Relaxed structures: Pm-3m SrTl(111) on P63/mmc Re(0001)

1 cell of SrTl(111) on 4 of Re(0001), with [01-1] along [11-20]; the film is strained by −3.5% and −3.5% in the plane and +1.9% along its normal. The learned potential PET-MAD placed the film on the substrate, for up to three pairs of terminations. DFT then relaxed up to 6 Å on each side of the interface, with the rest of the substrate held and the rest of the film rigid, and the same atoms of each slab alone.

The interface (24 Re, 5 Sr and 5 Tl atoms), relaxed in r2SCAN+rVV10:
34
Lattice="5.502 0 0 -2.751 4.7649 0 0 0 38.4" pbc="T T F"
Re 0 1.589 7.321
Re 2.751 1.589 7.321
Re -1.376 3.972 7.321
Re 1.375 3.972 7.321
Re 1.376 0.795 9.439
Re 4.127 0.795 9.439
Re 0 3.177 9.439
Re 2.751 3.177 9.439
Re 0 1.588 11.7
Re 2.751 1.588 11.7
Re -1.376 3.971 11.7
Re 1.375 3.971 11.7
Re 4.128 0.791 13.848
Re 0.003 3.176 13.848
Re 1.378 0.792 13.853
Re 2.754 3.174 13.853
Re 0.005 1.584 16.177
Re 2.756 1.591 16.175
Re -1.376 3.964 16.175
Re 1.386 3.963 16.172
Re 1.395 0.782 18.263
Re 4.118 0.776 18.264
Re 0.011 3.19 18.264
Re 2.759 3.171 18.313
Tl -0.025 1.594 20.7
Sr 2.729 0.003 21.338
Tl 2.731 3.177 22.833
Sr -0.032 1.595 24.018
Tl 2.705 0.015 25.031
Sr 2.716 3.185 26.35
Tl -0.037 1.599 27.621
Sr 2.712 0.004 28.732
Tl 2.707 3.187 29.911
Sr -0.044 1.594 31.161

The strained slab of Pm-3m SrTl(111) alone (5 Sr and 5 Tl atoms), relaxed in r2SCAN+rVV10:
10
Lattice="5.502 0 0 -2.751 4.7649 0 0 0 24" pbc="T T F"
Tl 0.035 1.552 6.763
Sr 0.023 4.735 7.473
Tl 2.77 3.149 8.55
Sr 0.007 1.563 10.136
Tl -0.002 4.744 11.312
Sr 2.758 3.15 12.435
Tl 0.004 1.564 13.707
Sr 0.002 4.734 14.817
Tl 2.748 3.152 15.996
Sr -0.003 1.56 17.246

The interface (24 Re, 5 Sr and 5 Tl atoms), relaxed in r2SCAN+rVV10:
34
Lattice="5.502 0 0 -2.751 4.7649 0 0 0 38.4" pbc="T T F"
Re 0 1.589 7.484
Re 2.751 1.589 7.484
Re -1.376 3.972 7.484
Re 1.375 3.972 7.484
Re 1.376 0.795 9.602
Re 4.127 0.795 9.602
Re 0 3.177 9.602
Re 2.751 3.177 9.602
Re 0 1.588 11.864
Re 2.751 1.588 11.864
Re -1.376 3.971 11.864
Re 1.375 3.971 11.864
Re 1.377 0.797 14.019
Re 4.117 0.8 14.018
Re -0.001 3.177 14.033
Re 2.749 3.174 14.02
Re -0.006 1.567 16.313
Re -1.401 3.985 16.314
Re 1.391 3.986 16.314
Re 2.749 1.589 16.374
Re -0.006 3.18 18.271
Re 1.353 0.787 18.503
Re 4.149 0.781 18.521
Re 2.746 3.198 18.503
Tl 2.754 1.585 20.997
Sr 0.004 3.172 21.011
Sr -2.746 4.76 22.607
Tl 0.014 3.166 24.279
Sr 2.758 1.583 25.002
Tl -2.749 4.761 26.331
Sr 0.005 3.172 27.577
Tl 2.759 1.583 29.17
Sr -2.745 4.761 30.215
Tl 0.002 3.176 30.949

The strained slab of Pm-3m SrTl(111) alone (5 Sr and 5 Tl atoms), relaxed in r2SCAN+rVV10:
10
Lattice="5.502 0 0 -2.751 4.7649 0 0 0 24" pbc="T T F"
Sr 0.004 3.173 6.742
Tl 2.758 1.586 7.983
Sr 2.756 4.755 9.157
Tl 0.007 3.164 10.312
Sr 2.757 1.575 11.578
Tl 2.757 4.752 12.64
Sr 0.009 3.163 13.886
Tl 2.763 1.574 15.479
Sr -2.741 4.752 16.524
Tl 0.006 3.167 17.258
